Relaxed structures from a DFT study of these cases:
- MoO2Cl2 adsorbed on a full inhibitor layer of butylphosphonic acid (bound by BuPO3H2 + OH* → PC4H10O3* + H2O; 4.7 per nm²) on amorphous Ta2O5 with 4.7 OH per nm²
- the reaction [C4H9O3P]H* + MoO2Cl2 → [C4H9O3P]MoO2Cl* + HCl at a full inhibitor layer of butylphosphonic acid (bound by BuPO3H2 + OH* → PC4H10O3* + H2O; 4.7 per nm²) on amorphous Ta2O5 with 4.7 OH per nm²
- MoO2Cl2 adsorbed on a full inhibitor layer of butylphosphonic acid (bound by BuPO3H2 + OH* → PC4H10O3* + H2O; 4.7 per nm²), less one molecule per cell, on amorphous Ta2O5 with 4.7 OH per nm²
- the reaction O-H* + MoO2Cl2 → O-MoO2Cl* + HCl at a full inhibitor layer of butylphosphonic acid (bound by BuPO3H2 + OH* → PC4H10O3* + H2O; 4.7 per nm²), less one molecule per cell, on amorphous Ta2O5 with 4.7 OH per nm²
- the reaction O-H* + MoO2Cl2 → O-MoOCl2(OH)* at a full inhibitor layer of butylphosphonic acid (bound by BuPO3H2 + OH* → PC4H10O3* + H2O; 4.7 per nm²), less one molecule per cell, on amorphous Ta2O5 with 4.7 OH per nm²

They can include metastable forms and reference structures, such as a clean host or a free molecule. Learned potentials proposed many of the starting structures, and made any amorphous part.

A slab (C20H57O76P5Ta24), relaxed in r2SCAN+rVV10 with the first 49 atoms held:
182
Lattice="11.1278 0 0 -0.443 11.4116 0 0 0 32.5" pbc="T T F"
H 3.724 9.519 6
H 2.882 7.387 6.176
O 2.842 9.295 6.318
O 2.924 6.495 6.567
H 0.595 9.244 6.573
H 1.854 0.684 7.546
O 0.745 9.534 7.479
H 6.773 5.905 7.679
O 9.882 7.999 7.74
O 7.698 6.181 7.752
O 4.599 10.291 7.785
O 2.536 0.328 8.125
O 4.84 5.154 8.054
Ta 2.679 9.712 8.248
Ta 3.183 6.081 8.387
O 7.596 0.341 8.471
O 9.711 10.951 8.577
H 5.228 4.593 8.747
O 1.61 5.16 8.701
O 10.525 2.332 8.774
O 10.202 5.142 8.752
Ta 9.133 6.652 8.841
O 3.209 7.957 8.753
Ta 5.841 0.005 9.033
O 1.934 2.64 8.963
Ta 10.502 9.309 9.037
O 4.866 1.625 9.154
Ta 9.224 1.087 9.33
Ta 0.371 3.85 9.551
O 7.918 2.576 9.663
O 1.227 9.525 9.707
Ta 3.028 1.444 9.814
O 8.508 8.423 9.819
O 3.427 10.754 9.916
O -0.254 7.551 10.129
O 3.652 5.793 10.381
O 8.093 5.995 10.474
O 5.946 4.169 10.618
O 5.814 10.594 10.649
Ta 7.89 4.029 10.814
O 9.86 3.814 10.904
O 9.649 0.663 11.041
O 5.704 8.032 10.97
O 10.435 9.963 11.014
O 1.763 1.004 11.234
O 3.557 2.826 11.165
O 1.224 3.877 11.188
Ta 7.494 7.897 11.373
O 2.809 8.551 11.393
Ta 0.805 8.452 11.524
Ta 4.319 4.613 11.581
Ta 4.328 9.57 11.593
Ta -0.255 11.352 12.303
O 1.292 6.788 12.382
O 10.069 7.986 12.535
O 7.554 9.449 12.516
O 11.035 1.972 12.57
O 8.054 3.705 12.615
O 3.676 11.055 12.622
Ta 1.999 2.591 12.691
O 0.943 9.891 12.782
Ta 10.101 3.569 12.964
O 2.89 4.636 12.966
O 5.442 5.341 12.966
O 7.763 6.801 12.983
O 10.482 5.402 13.299
O 4.846 8.83 13.272
O 1.651 0.796 13.723
O 3.557 2.255 13.696
O 9.71 10.972 13.717
O 0.869 3.702 13.861
Ta 1.458 5.694 13.892
Ta 9.707 7.138 14.123
Ta 8.042 10.11 14.186
Ta 3.505 0.352 14.29
Ta 6.638 5.839 14.344
O 8.002 0.69 14.406
H 8.622 1.446 14.364
O 2.94 6.922 14.476
O 9.303 3.06 14.619
O 5.303 0.823 14.839
O 0.259 7.141 14.879
Ta 4.093 8.259 14.921
O 8.87 8.649 15.025
O 3.17 9.905 15.006
O 8.534 5.76 15.107
O 5.815 7.254 15.163
O 6.53 10.113 15.343
O 6.666 4.376 15.494
O 1.533 5.089 15.879
Ta 6.701 0.57 16.034
Ta 8.491 3.878 16.188
H 0.003 0.097 16.251
O 3.108 0.761 16.322
O 7.205 2.317 16.447
O 10.267 4.786 16.626
H 0.442 7.299 16.741
O 3.978 8.207 16.943
P 0.543 5.221 17.035
O 8.409 0.083 17.146
O 9.604 2.373 17.138
O 4.674 5.879 17.202
C 11.078 0.119 17.347
H 0.506 9.648 17.422
O 5.345 0.249 17.45
O 0.496 6.717 17.525
H 6.561 8.41 17.467
P 3.791 0.272 17.597
H 5.834 3.111 17.563
H 3.26 9.474 17.59
H 0.765 0.773 17.668
P 9.55 0.958 17.72
H 4.91 5.083 17.717
H 9.904 9.52 17.704
C -0.337 10.12 17.937
O 7.94 4.477 18.035
P 4.566 7.22 18.043
O 2.873 10.278 18.045
H 1.212 3.27 18.113
O 5.63 3.594 18.396
C 6.218 7.885 18.365
C 1.084 4.304 18.453
H 6.918 7.06 18.519
H 3.57 2.351 18.698
H 2.063 4.699 18.745
C 3.397 1.312 18.983
P 7.036 3.87 19.146
H 8.001 9.865 19.127
H 2.326 1.196 19.177
H 10.222 4.062 19.242
O 9.435 1.049 19.268
O 3.742 7.095 19.257
H 5.517 9.66 19.371
C -0.072 10.104 19.441
H 8.683 1.684 19.544
H 1.179 8.327 19.548
C 0.076 4.38 19.603
C 6.184 8.815 19.581
H 10.584 8.011 19.731
H 0.767 10.775 19.658
O 7.557 2.638 19.791
H -0.021 5.421 19.928
H 5.273 1.149 20.029
H 5.828 5.749 19.996
C 0.254 8.717 19.975
C 7.552 9.349 19.979
H 10.192 10.516 19.966
C 4.217 0.935 20.221
H 8.216 8.508 20.216
C 6.669 5.143 20.348
H 0.59 2.473 20.445
H 7.55 5.793 20.369
H 5.73 8.285 20.425
H 3.694 11.27 20.403
C 0.477 3.509 20.786
H 6.854 11.171 20.915
H 0.366 8.737 21.061
H 3.779 2.768 21.249
H 1.455 3.829 21.16
C 7.458 10.296 21.168
C 3.763 1.693 21.461
H 9.603 3.196 21.545
H 8.44 10.656 21.478
H 2.719 1.445 21.679
H 5.52 3.906 21.683
C 6.356 4.605 21.746
C 10.569 3.561 21.901
H 6.991 9.803 22.024
H 7.211 4.033 22.115
H 7.457 7.233 22.097
H 10.433 4.585 22.258
H 5.147 6.284 22.336
H 5.687 1.607 22.453
C 4.64 1.377 22.664
C 6.008 5.727 22.723
H 10.866 2.947 22.754
H 4.582 0.316 22.919
C 7.165 6.68 22.992
H 8.044 6.137 23.349
H 4.338 1.95 23.543
H 5.687 5.272 23.665
H 6.899 7.418 23.75

A slab (C20H57O76P5Ta24), relaxed in r2SCAN+rVV10 with the first 49 atoms held:
182
Lattice="11.1278 0 0 -0.443 11.4116 0 0 0 32.5" pbc="T T F"
H 3.724 9.519 6
H 2.882 7.387 6.176
O 2.842 9.295 6.318
O 2.924 6.495 6.567
H 0.595 9.244 6.573
H 1.854 0.684 7.546
O 0.745 9.534 7.479
H 6.773 5.905 7.679
O 9.882 7.999 7.74
O 7.698 6.181 7.752
O 4.599 10.291 7.785
O 2.536 0.328 8.125
O 4.84 5.154 8.054
Ta 2.679 9.712 8.248
Ta 3.183 6.081 8.387
O 7.596 0.341 8.471
O 9.711 10.951 8.577
H 5.228 4.593 8.747
O 1.61 5.16 8.701
O 10.525 2.332 8.774
O 10.202 5.142 8.752
Ta 9.133 6.652 8.841
O 3.209 7.957 8.753
Ta 5.841 0.005 9.033
O 1.934 2.64 8.963
Ta 10.502 9.309 9.037
O 4.866 1.625 9.154
Ta 9.224 1.087 9.33
Ta 0.371 3.85 9.551
O 7.918 2.576 9.663
O 1.227 9.525 9.707
Ta 3.028 1.444 9.814
O 8.508 8.423 9.819
O 3.427 10.754 9.916
O -0.254 7.551 10.129
O 3.652 5.793 10.381
O 8.093 5.995 10.474
O 5.946 4.169 10.618
O 5.814 10.594 10.649
Ta 7.89 4.029 10.814
O 9.86 3.814 10.904
O 9.649 0.663 11.041
O 5.704 8.032 10.97
O 10.435 9.963 11.014
O 1.763 1.004 11.234
O 3.557 2.826 11.165
O 1.224 3.877 11.188
Ta 7.494 7.897 11.373
O 2.809 8.551 11.393
Ta 0.802 8.451 11.532
Ta 4.307 4.604 11.575
Ta 4.328 9.562 11.592
Ta -0.257 11.354 12.298
O 1.331 6.812 12.415
O 7.549 9.444 12.523
O 11.037 1.983 12.563
O 8.057 3.731 12.628
O 10.088 7.979 12.555
O 3.668 11.04 12.614
Ta 1.993 2.605 12.695
O 0.954 9.902 12.773
Ta 10.1 3.565 12.973
O 2.895 4.647 12.977
O 5.444 5.308 12.958
O 7.764 6.804 12.972
O 10.509 5.394 13.259
O 4.851 8.83 13.291
O 1.636 0.806 13.712
O 3.563 2.245 13.67
O 9.699 10.936 13.695
O 0.874 3.711 13.894
Ta 1.468 5.719 13.929
Ta 9.716 7.098 14.129
Ta 8.055 10.061 14.205
Ta 3.481 0.348 14.271
Ta 6.653 5.804 14.309
H 8.666 1.386 14.476
O 8.063 0.615 14.552
O 9.305 2.965 14.618
O 2.968 6.97 14.561
O 5.293 0.794 14.821
O 0.259 7.109 14.862
O 8.542 5.653 15.034
Ta 4.143 8.302 14.964
O 8.856 8.596 15.043
O 3.175 9.927 15.051
O 5.822 7.173 15.164
O 6.523 10.07 15.365
O 6.585 4.399 15.56
O 1.555 5.182 15.927
Ta 6.639 0.505 16.056
O 3.047 0.917 16.239
Ta 8.459 3.776 16.168
O 7.172 2.275 16.37
O 10.291 4.599 16.523
H 5.746 4.623 16.911
P 0.501 5.1 17.035
O 4.332 8.246 16.991
O 5.184 0.128 17.403
O 9.398 2.373 17.421
O 8.158 0.1 17.451
P 3.691 0.536 17.565
H 1.068 2.979 17.691
O 0.21 6.471 17.717
H 0.916 7.186 17.721
O 7.98 4.712 17.856
O 5.485 4.823 17.868
O 1.982 8.355 17.947
H 2.171 9.939 17.933
H 4.182 5.828 18.118
C 1.139 3.937 18.218
P 3.402 7.894 18.163
P 8.938 1.161 18.255
H 4.153 2.729 18.323
H 2.198 4.17 18.335
O 2.413 10.856 18.284
H 0.142 0.861 18.442
O 3.369 6.333 18.366
H 9.982 10.746 18.593
C 3.667 1.851 18.759
P 6.778 4.797 18.816
H 6.72 7.15 18.788
C 10.417 0.376 18.926
H 2.618 2.099 18.922
H 9.05 6.475 19.392
O 8.094 1.592 19.486
H 7.551 2.459 19.539
H 10.488 3.899 19.462
H 4.022 9.704 19.516
C 0.45 3.88 19.582
C 6.906 6.409 19.572
C 4.082 8.622 19.649
H 5.142 8.376 19.709
O 6.717 3.685 19.803
H 5.402 1.365 19.949
H 0.685 2.911 20.036
H 8.227 8.762 20.045
C 4.323 1.466 20.087
H 0.578 5.949 20.174
C 8.299 6.616 20.175
H 6.125 6.504 20.334
H 3.948 0.489 20.413
C 10.544 0.466 20.45
H 1.547 0.713 20.439
C 0.899 4.973 20.547
H 10.607 8.163 20.472
H 1.995 5 20.567
H 2.245 8.168 20.69
H 0.6 10.471 20.651
H 10.312 1.482 20.78
H 4.358 3.479 20.822
C 8.473 7.998 20.793
C 0.806 0.086 20.946
H 8.485 5.849 20.935
C 3.318 8.19 20.906
H 9.345 11.239 20.917
C 4.036 2.494 21.173
H 3.599 7.164 21.168
H 2.952 2.55 21.339
C 9.893 8.206 21.299
H 7.759 8.127 21.614
H 5.633 9.672 21.688
H 10.008 9.171 21.794
H 3.18 10.113 21.84
C 0.366 4.74 21.952
H 10.402 4.694 21.959
H 10.169 7.428 22.016
C 3.567 9.119 22.091
H 5.83 2.142 22.322
H 0.736 3.794 22.357
C 0.937 0.256 22.453
C 4.749 2.156 22.474
C 5.033 9.231 22.487
H 0.671 5.534 22.637
H 0.739 1.29 22.745
H 5.451 8.247 22.718
H 4.448 1.17 22.839
H 1.495 11.409 22.805
H 2.979 8.767 22.944
H -0.22 11.036 22.988
H 4.527 2.883 23.256
H 5.157 9.86 23.371

A slab (C20Cl2H57MoO78P5Ta24), relaxed in r2SCAN+rVV10 with the first 49 atoms held:
187
Lattice="11.1278 0 0 -0.443 11.4116 0 0 0 32.5" pbc="T T F"
H 3.724 9.519 6
H 2.882 7.387 6.176
O 2.842 9.295 6.318
O 2.924 6.495 6.567
H 0.595 9.244 6.573
H 1.854 0.684 7.546
O 0.745 9.534 7.479
H 6.773 5.905 7.679
O 9.882 7.999 7.74
O 7.698 6.181 7.752
O 4.599 10.291 7.785
O 2.536 0.328 8.125
O 4.84 5.154 8.054
Ta 2.679 9.712 8.248
Ta 3.183 6.081 8.387
O 7.596 0.341 8.471
O 9.711 10.951 8.577
H 5.228 4.593 8.747
O 1.61 5.16 8.701
O 10.525 2.332 8.774
O 10.202 5.142 8.752
Ta 9.133 6.652 8.841
O 3.209 7.957 8.753
Ta 5.841 0.005 9.033
O 1.934 2.64 8.963
Ta 10.502 9.309 9.037
O 4.866 1.625 9.154
Ta 9.224 1.087 9.33
Ta 0.371 3.85 9.551
O 7.918 2.576 9.663
O 1.227 9.525 9.707
Ta 3.028 1.444 9.814
O 8.508 8.423 9.819
O 3.427 10.754 9.916
O -0.254 7.551 10.129
O 3.652 5.793 10.381
O 8.093 5.995 10.474
O 5.946 4.169 10.618
O 5.814 10.594 10.649
Ta 7.89 4.029 10.814
O 9.86 3.814 10.904
O 9.649 0.663 11.041
O 5.704 8.032 10.97
O 10.435 9.963 11.014
O 1.763 1.004 11.234
O 3.557 2.826 11.165
O 1.224 3.877 11.188
Ta 7.494 7.897 11.373
O 2.809 8.551 11.393
Ta 0.798 8.447 11.535
Ta 4.304 4.596 11.576
Ta 4.323 9.58 11.593
Ta -0.205 11.38 12.224
O 1.283 6.807 12.404
O 7.55 9.468 12.494
O 11.031 1.988 12.579
O 8.039 3.715 12.63
O 10.06 8.012 12.58
O 3.653 11.091 12.568
Ta 1.98 2.644 12.709
O 0.979 9.932 12.737
Ta 10.048 3.546 13.03
O 2.864 4.656 12.967
O 5.454 5.227 12.98
O 7.739 6.814 12.985
O 10.465 5.39 13.283
O 4.851 8.939 13.323
O 9.762 10.897 13.632
O 1.645 0.836 13.743
O 3.581 2.281 13.655
O 0.857 3.711 13.911
Ta 1.408 5.712 13.932
Ta 8.146 10.151 14.118
Ta 9.682 7.122 14.156
Ta 3.563 0.399 14.257
Ta 6.623 5.808 14.329
O 7.921 0.466 14.419
O 2.886 6.994 14.514
O 9.297 3.076 14.693
O 5.381 0.716 14.766
O 0.227 7.105 14.88
Ta 4.033 8.33 14.936
O 5.688 7.185 15.036
O 3.088 9.971 15.016
O 8.522 5.708 15.068
O 8.831 8.626 15.102
H 0.789 0.44 15.204
O 6.581 4.478 15.66
O 6.781 9.92 15.782
O 1.55 5.176 15.91
Ta 6.791 0.598 15.99
O 3.217 1.025 16.225
Ta 8.482 3.879 16.246
Cl -0.122 11.241 16.269
O 7.196 2.333 16.404
O 10.289 4.694 16.58
O 4.33 8.321 16.931
H 5.76 4.732 17.036
P 0.549 5.092 17.07
O 7.219 7.374 17.133
O 8.404 0.143 17.337
O 5.334 0.169 17.347
Mo 7.596 9.001 17.313
P 3.85 0.577 17.538
O 9.405 2.495 17.513
H 1.028 2.904 17.645
H 0.985 7.208 17.71
O 1.948 8.357 17.74
H 2.199 10.072 17.714
O 0.356 6.416 17.836
O 7.972 4.738 17.986
O 5.491 4.889 17.995
H 4.193 5.864 18.12
P 3.348 7.907 18.059
Cl 9.716 8.813 18.113
C 1.185 3.851 18.172
H 2.261 4.03 18.211
O 3.327 6.34 18.181
O 2.571 10.854 18.198
P 8.988 1.238 18.293
H 4.338 2.705 18.464
O 6.716 9.437 18.68
H 0.156 1.205 18.784
C 3.799 1.818 18.808
H 10.179 11.013 18.821
H 2.746 2.084 18.92
P 6.773 4.76 18.951
C 10.44 0.62 19.153
O 7.926 1.498 19.378
H 6.61 7.092 19.359
H 7.409 2.401 19.514
H 10.63 3.898 19.542
H 4.131 9.612 19.495
C 0.595 3.825 19.585
C 3.937 8.546 19.618
H 9.003 6.43 19.72
O 6.67 3.548 19.816
H 4.9 8.082 19.828
H 0.813 2.845 20.022
C 6.872 6.224 19.963
H 5.431 1.154 20.06
C 4.355 1.323 20.146
H 0.86 5.88 20.187
H 3.896 0.361 20.396
H 1.929 8.577 20.412
C 1.161 4.885 20.523
H 2.256 4.858 20.466
C 8.282 6.399 20.543
C 10.383 0.652 20.678
C 2.93 8.285 20.744
H 1.403 0.715 20.824
H 6.129 6.121 20.762
H 8.081 8.525 20.757
H 9.555 0.03 21.033
H 10.178 1.666 21.036
H 4.464 3.294 20.986
H 2.889 7.21 20.95
H 10.52 7.952 20.998
H 0.284 10.52 20.951
H 8.539 5.529 21.157
C 0.572 0.148 21.264
C 4.071 2.314 21.27
H 2.986 2.424 21.387
C 8.407 7.676 21.367
C 9.833 7.905 21.847
H 3.181 10.116 21.839
H 5.445 9.073 21.864
C 0.718 4.654 21.961
H 10.756 4.655 22.041
C 3.276 9.041 22.025
H 7.724 7.63 22.223
H 1.074 3.688 22.329
H 9.923 8.841 22.403
H 5.78 1.795 22.486
H 10.167 7.095 22.5
C 4.695 1.873 22.585
H 1.101 5.428 22.629
C 4.67 8.741 22.558
H 4.805 7.667 22.72
C 0.625 0.255 22.78
H 2.526 8.795 22.784
H 4.316 0.894 22.893
H 0.527 1.295 23.102
H 10.497 11.103 23.244
H 1.124 11.282 23.176
H 4.48 2.58 23.389
H 4.847 9.245 23.51

A slab (C20ClH56MoO78P5Ta24), relaxed in r2SCAN+rVV10 with the first 49 atoms held:
185
Lattice="11.1278 0 0 -0.443 11.4116 0 0 0 32.5" pbc="T T F"
H 3.724 9.519 6
H 2.882 7.387 6.176
O 2.842 9.295 6.318
O 2.924 6.495 6.567
H 0.595 9.244 6.573
H 1.854 0.684 7.546
O 0.745 9.534 7.479
H 6.773 5.905 7.679
O 9.882 7.999 7.74
O 7.698 6.181 7.752
O 4.599 10.291 7.785
O 2.536 0.328 8.125
O 4.84 5.154 8.054
Ta 2.679 9.712 8.248
Ta 3.183 6.081 8.387
O 7.596 0.341 8.471
O 9.711 10.951 8.577
H 5.228 4.593 8.747
O 1.61 5.16 8.701
O 10.525 2.332 8.774
O 10.202 5.142 8.752
Ta 9.133 6.652 8.841
O 3.209 7.957 8.753
Ta 5.841 0.005 9.033
O 1.934 2.64 8.963
Ta 10.502 9.309 9.037
O 4.866 1.625 9.154
Ta 9.224 1.087 9.33
Ta 0.371 3.85 9.551
O 7.918 2.576 9.663
O 1.227 9.525 9.707
Ta 3.028 1.444 9.814
O 8.508 8.423 9.819
O 3.427 10.754 9.916
O -0.254 7.551 10.129
O 3.652 5.793 10.381
O 8.093 5.995 10.474
O 5.946 4.169 10.618
O 5.814 10.594 10.649
Ta 7.89 4.029 10.814
O 9.86 3.814 10.904
O 9.649 0.663 11.041
O 5.704 8.032 10.97
O 10.435 9.963 11.014
O 1.763 1.004 11.234
O 3.557 2.826 11.165
O 1.224 3.877 11.188
Ta 7.494 7.897 11.373
O 2.809 8.551 11.393
Ta 0.802 8.449 11.531
Ta 4.304 4.595 11.573
Ta 4.321 9.586 11.597
Ta -0.211 11.376 12.256
O 1.295 6.808 12.393
O 7.591 9.484 12.457
O 11.041 1.984 12.565
O 8.046 3.754 12.631
O 10.078 8.019 12.591
O 3.646 11.073 12.593
Ta 1.991 2.628 12.709
O 0.979 9.928 12.745
Ta 10.08 3.559 12.992
O 2.876 4.658 12.967
O 5.463 5.22 12.969
O 7.748 6.823 12.988
O 10.484 5.405 13.274
O 4.886 8.929 13.316
O 1.651 0.826 13.715
O 3.569 2.277 13.683
O 9.792 10.918 13.723
O 0.862 3.715 13.898
Ta 1.424 5.714 13.917
Ta 8.139 10.162 14.093
Ta 9.698 7.125 14.161
Ta 3.495 0.377 14.274
O 7.838 0.449 14.316
Ta 6.65 5.771 14.312
O 2.908 7 14.493
O 9.31 3.036 14.628
O 5.33 0.774 14.782
O 0.242 7.109 14.885
Ta 4.076 8.311 14.926
O 5.71 7.133 15.039
O 3.119 9.945 15.021
O 8.549 5.688 15.054
O 8.818 8.628 15.099
O 6.626 4.415 15.623
O 6.746 9.897 15.719
Ta 6.761 0.579 15.931
O 1.603 5.184 15.895
Ta 8.532 3.838 16.182
O 3.155 0.923 16.261
O 7.24 2.279 16.422
O 10.339 4.687 16.522
O 4.372 8.291 16.923
H 5.829 4.596 17.048
P 0.593 5.062 17.042
O 8.582 0.06 17.088
O 7.234 7.371 17.15
Mo 7.648 8.998 17.239
O 5.342 0.106 17.318
O 9.561 2.418 17.305
P 3.856 0.49 17.548
H 1.113 2.87 17.563
H 1.05 7.136 17.774
H 2.296 9.911 17.83
O 0.402 6.361 17.855
O 2.044 8.283 17.865
P 9.215 1.122 18.045
O 8.07 4.633 17.952
O 5.584 4.733 18.015
Cl 9.789 8.801 18.003
C 1.243 3.804 18.119
H 4.311 5.779 18.121
P 3.464 7.828 18.086
H 10.653 11.072 18.147
H 2.315 4.003 18.165
O 3.447 6.26 18.167
O 2.607 10.769 18.239
H 4.365 2.628 18.433
H 0.351 1.311 18.56
O 6.828 9.517 18.616
C 10.757 0.513 18.733
C 3.842 1.744 18.807
P 6.889 4.577 18.939
H 2.796 2.015 18.963
O 8.249 1.335 19.231
H 7.678 2.189 19.377
H 6.717 6.889 19.363
C 0.651 3.739 19.531
H 10.687 3.838 19.495
H 4.238 9.528 19.516
H 9.115 6.258 19.617
C 4.137 8.445 19.618
O 6.844 3.322 19.742
H 5.15 8.059 19.725
H 0.844 2.741 19.941
H 5.537 1.118 19.989
C 7.004 6.029 19.969
C 4.462 1.261 20.122
C 10.698 0.188 20.227
H 0.961 5.766 20.204
H 4.037 0.289 20.393
H 1.692 0.5 20.382
H 2.338 4.707 20.431
H 0.782 10.233 20.432
H 9.54 10.791 20.41
C 1.245 4.754 20.502
C 8.438 6.222 20.477
H 2.213 8.297 20.589
H 8.218 8.345 20.696
H 10.311 1.061 20.762
H 6.293 5.93 20.796
H 10.668 7.836 20.752
C 3.261 8.082 20.821
C 0.496 11.229 20.788
H 4.549 3.238 20.949
H 3.322 7.004 21.005
H 8.738 5.358 21.081
C 4.204 2.245 21.255
C 8.6 7.503 21.285
H 3.123 2.321 21.425
C 10.054 7.756 21.654
H 5.814 8.951 21.753
C 0.815 4.478 21.935
H 3.516 9.918 21.9
H 10.854 4.494 22.03
C 3.665 8.847 22.079
H 7.983 7.453 22.189
H 10.167 8.68 22.221
H 1.158 3.494 22.264
H 10.456 6.941 22.26
C 0.532 11.293 22.309
H 5.99 1.808 22.386
C 4.909 1.832 22.538
C 5.106 8.602 22.507
H 1.22 5.22 22.626
H 0.795 0.903 22.654
H 5.289 7.536 22.67
H 1.497 10.972 22.705
H -0.239 10.661 22.755
H 4.593 0.834 22.855
H 2.984 8.572 22.89
H 4.696 2.523 23.355
H 5.336 9.124 23.437

A slab (C20Cl2H57MoO78P5Ta24), relaxed in r2SCAN+rVV10 with the first 49 atoms held:
187
Lattice="11.1278 0 0 -0.443 11.4116 0 0 0 32.5" pbc="T T F"
H 3.724 9.519 6
H 2.882 7.387 6.176
O 2.842 9.295 6.318
O 2.924 6.495 6.567
H 0.595 9.244 6.573
H 1.854 0.684 7.546
O 0.745 9.534 7.479
H 6.773 5.905 7.679
O 9.882 7.999 7.74
O 7.698 6.181 7.752
O 4.599 10.291 7.785
O 2.536 0.328 8.125
O 4.84 5.154 8.054
Ta 2.679 9.712 8.248
Ta 3.183 6.081 8.387
O 7.596 0.341 8.471
O 9.711 10.951 8.577
H 5.228 4.593 8.747
O 1.61 5.16 8.701
O 10.525 2.332 8.774
O 10.202 5.142 8.752
Ta 9.133 6.652 8.841
O 3.209 7.957 8.753
Ta 5.841 0.005 9.033
O 1.934 2.64 8.963
Ta 10.502 9.309 9.037
O 4.866 1.625 9.154
Ta 9.224 1.087 9.33
Ta 0.371 3.85 9.551
O 7.918 2.576 9.663
O 1.227 9.525 9.707
Ta 3.028 1.444 9.814
O 8.508 8.423 9.819
O 3.427 10.754 9.916
O -0.254 7.551 10.129
O 3.652 5.793 10.381
O 8.093 5.995 10.474
O 5.946 4.169 10.618
O 5.814 10.594 10.649
Ta 7.89 4.029 10.814
O 9.86 3.814 10.904
O 9.649 0.663 11.041
O 5.704 8.032 10.97
O 10.435 9.963 11.014
O 1.763 1.004 11.234
O 3.557 2.826 11.165
O 1.224 3.877 11.188
Ta 7.494 7.897 11.373
O 2.809 8.551 11.393
Ta 0.799 8.447 11.53
Ta 4.304 4.603 11.569
Ta 4.34 9.561 11.614
Ta -0.215 11.385 12.265
O 1.302 6.832 12.435
O 10.007 8.013 12.538
O 7.553 9.476 12.46
O 11.047 1.981 12.581
O 8.038 3.677 12.622
Ta 1.997 2.623 12.702
O 3.772 11.043 12.683
O 0.898 9.896 12.804
Ta 10.056 3.53 13.047
O 2.877 4.646 12.969
O 5.414 5.334 12.952
O 7.703 6.794 12.952
O 10.513 5.382 13.217
O 4.859 8.766 13.304
O 1.698 0.808 13.692
O 3.613 2.263 13.664
O 9.657 11.118 13.721
O 0.885 3.697 13.894
Ta 1.426 5.695 13.942
Ta 9.694 7.042 14.082
Ta 8.22 10.012 14.108
Ta 3.553 0.422 14.33
Ta 6.622 5.777 14.307
O 2.919 6.881 14.592
O 9.367 3.171 14.723
O 8.534 5.612 14.914
O 0.212 7.116 14.852
Ta 4.08 8.245 14.941
O 8.742 8.502 15.02
O 3.204 9.892 15.01
O 5.27 0.935 15.139
O 5.82 7.175 15.149
O 6.872 10.765 15.086
O 6.549 4.249 15.437
O 1.33 5.104 15.921
O 7.658 2.029 16.114
O 2.897 0.753 16.233
Ta 8.293 3.926 16.22
Ta 6.554 0.601 16.466
O 10.148 4.402 16.829
O 4.472 8.223 16.969
P 0.408 4.97 17.132
O 7.777 5.743 17.226
Cl 10.521 0.91 17.262
O 4.46 11.095 17.384
P 3.436 0.14 17.537
O 2.059 7.941 17.504
O 7.532 10.903 17.518
H 1.26 2.905 17.623
H 6.148 8.061 17.584
O 9.727 9.196 17.603
H 1.981 9.507 17.586
H 0.884 7.023 17.682
O 0.151 6.336 17.826
P 3.452 7.649 17.997
O 2.067 10.41 18.015
O 3.64 6.1 18.112
O 8.033 3.419 18.198
C 1.168 3.807 18.234
O 6.935 7.933 18.163
O 6.325 1.544 18.28
Mo 9.073 10.523 18.376
H 2.179 4.159 18.451
H 4.563 5.88 18.457
P 7.275 6.41 18.483
H 3.847 2.194 18.659
C 3.254 1.302 18.872
H 2.198 1.575 18.855
P 7.109 2.577 19.089
O 6.013 5.787 19.073
H 10.421 3.582 19.293
H 9.309 7.237 19.253
C 0.366 3.541 19.513
H 6.051 4.455 19.537
H 7.43 9.243 19.492
H 4.104 9.402 19.462
C 3.827 8.354 19.6
H 9.097 5.561 19.675
C 8.589 6.531 19.681
H 0.549 2.511 19.839
O 6.092 3.461 19.849
H 8.903 1.236 19.923
O 8.102 9.845 19.866
H 4.705 7.822 19.982
Cl 10.634 11.026 20.102
C 3.592 0.713 20.241
H 1.812 8.83 20.191
H 4.639 0.395 20.265
C 8.092 1.82 20.368
H 0.488 5.522 20.354
H 2.532 11.234 20.4
H 2.281 7.179 20.56
C 2.64 8.215 20.558
C 0.71 4.492 20.654
H 1.79 4.451 20.835
H 6.835 0.144 20.865
H 8.592 2.656 20.872
C 8.179 6.936 21.098
H 7.397 7.702 21.074
H 2.311 2.099 21.257
H 4.006 2.562 21.256
H 9.775 8.339 21.341
C 7.286 1.001 21.374
C 3.328 1.708 21.365
H 7.741 6.074 21.613
H 6.467 1.617 21.762
H 10.01 4.267 21.806
C -0.038 4.142 21.933
H 10.16 6.723 21.908
C 9.369 7.479 21.883
C 2.996 8.626 21.981
H 3.446 9.624 21.966
H 8.476 11.246 22.129
H 0.142 3.101 22.217
H 3.763 7.949 22.374
C 8.147 0.498 22.527
H 1.014 9.314 22.517
C 3.479 1.077 22.742
H 0.267 4.775 22.768
H 2.742 0.283 22.887
H 4.47 0.633 22.866
H 1.321 7.63 22.932
C 1.775 8.624 22.89
H 8.668 1.347 22.985
H 6.333 10.345 23.137
C 8.997 7.895 23.297
H 8.235 8.677 23.277
H 3.341 1.811 23.538
C 6.876 11.186 23.579
H 9.861 8.287 23.837
H 8.597 7.054 23.869
H 2.03 8.919 23.91
H 6.581 0.444 24.028
H 7.501 10.793 24.381
